Relaxed structures: Pm-3n Cr3Si(110) on Pnma MoO3(100)

3 cells of Cr3Si(110) on 6 of MoO3(100), with [1-11] along [001]; the film is strained by +1.1% and +0.9% in the plane and −0.4% along its normal. The learned potential PET-MAD placed the film on the substrate, for up to three pairs of terminations. DFT then relaxed up to 6 Å on each side of the interface, with the rest of the substrate held and the rest of the film rigid, and the same atoms of each slab alone.

The strained slab of Pm-3n Cr3Si(110) alone (72 Cr and 24 Si atoms), relaxed in r2SCAN+rVV10:
96
Lattice="0 7.8029 0 -11.0606 0 0 0 0 25.6" pbc="T T F"
Si -0.962 1.288 7.057
Si -8.375 2.534 7.056
Si -4.649 3.889 7.057
Si -1.001 5.135 7.056
Si -8.335 6.49 7.057
Si -4.688 7.736 7.056
Cr -9.756 0.584 7.67
Cr -6.955 0.637 7.67
Cr -10.641 3.238 7.67
Cr -2.382 3.185 7.67
Cr -6.069 5.786 7.67
Cr -3.268 5.839 7.67
Cr -2.825 0.611 8.511
Cr -4.668 1.911 8.507
Cr -6.512 3.211 8.511
Cr -8.355 4.512 8.507
Cr -10.199 5.812 8.511
Cr -0.981 7.113 8.507
Cr -8.86 1.845 9.286
Cr -0.477 1.977 9.286
Cr -1.487 4.446 9.286
Cr -4.163 4.578 9.286
Cr -5.173 7.047 9.286
Cr -7.85 7.179 9.286
Si -6.506 1.265 10.061
Si -2.832 2.557 10.061
Si -10.192 3.866 10.061
Si -6.518 5.158 10.061
Si -2.819 6.467 10.061
Si -10.205 7.759 10.061
Cr -4.202 0.618 10.866
Cr -1.448 0.603 10.866
Cr -7.889 3.219 10.866
Cr -5.135 3.204 10.866
Cr -8.822 5.805 10.866
Cr -0.515 5.82 10.866
Cr -8.356 0.611 11.637
Cr -10.198 1.91 11.637
Cr -0.982 3.212 11.637
Cr -2.825 4.511 11.637
Cr -4.669 5.813 11.637
Cr -6.512 7.112 11.637
Cr -6.05 1.911 12.427
Cr -3.287 1.91 12.427
Cr -9.737 4.512 12.427
Cr -6.974 4.511 12.427
Cr -10.661 7.112 12.427
Cr -2.363 7.113 12.427
Si -0.982 1.26 13.211
Si -8.356 2.561 13.212
Si -4.669 3.861 13.211
Si -0.982 5.162 13.212
Si -8.356 6.462 13.211
Si -4.669 7.763 13.212
Cr -9.728 0.625 13.987
Cr -6.985 0.595 13.984
Cr -10.671 3.196 13.984
Cr -2.354 3.226 13.987
Cr -6.041 5.827 13.987
Cr -3.298 5.796 13.984
Cr -2.825 0.61 14.775
Cr -4.669 1.91 14.775
Cr -6.512 3.211 14.775
Cr -8.356 4.511 14.775
Cr -10.199 5.812 14.775
Cr -0.982 7.112 14.775
Cr -8.824 1.9 15.556
Cr -0.514 1.918 15.554
Cr -4.201 4.519 15.554
Cr -1.45 4.501 15.556
Cr -7.888 7.12 15.554
Cr -5.137 7.102 15.556
Si -6.499 1.279 16.282
Si -2.838 2.541 16.288
Si -10.186 3.88 16.282
Si -6.525 5.142 16.288
Si -2.812 6.481 16.282
Si -10.212 7.743 16.288
Cr -1.479 0.56 17.287
Cr -4.174 0.658 17.289
Cr -5.166 3.161 17.287
Cr -7.861 3.259 17.289
Cr -8.853 5.762 17.287
Cr -0.487 5.86 17.289
Cr -8.346 0.602 17.765
Cr -10.203 1.912 17.762
Cr -0.972 3.203 17.765
Cr -2.83 4.513 17.762
Cr -4.659 5.804 17.765
Cr -6.516 7.114 17.762
Cr -6.093 1.865 18.557
Cr -3.251 1.954 18.559
Cr -9.78 4.466 18.557
Cr -6.938 4.555 18.559
Cr -2.406 7.066 18.557
Cr -10.625 7.156 18.559
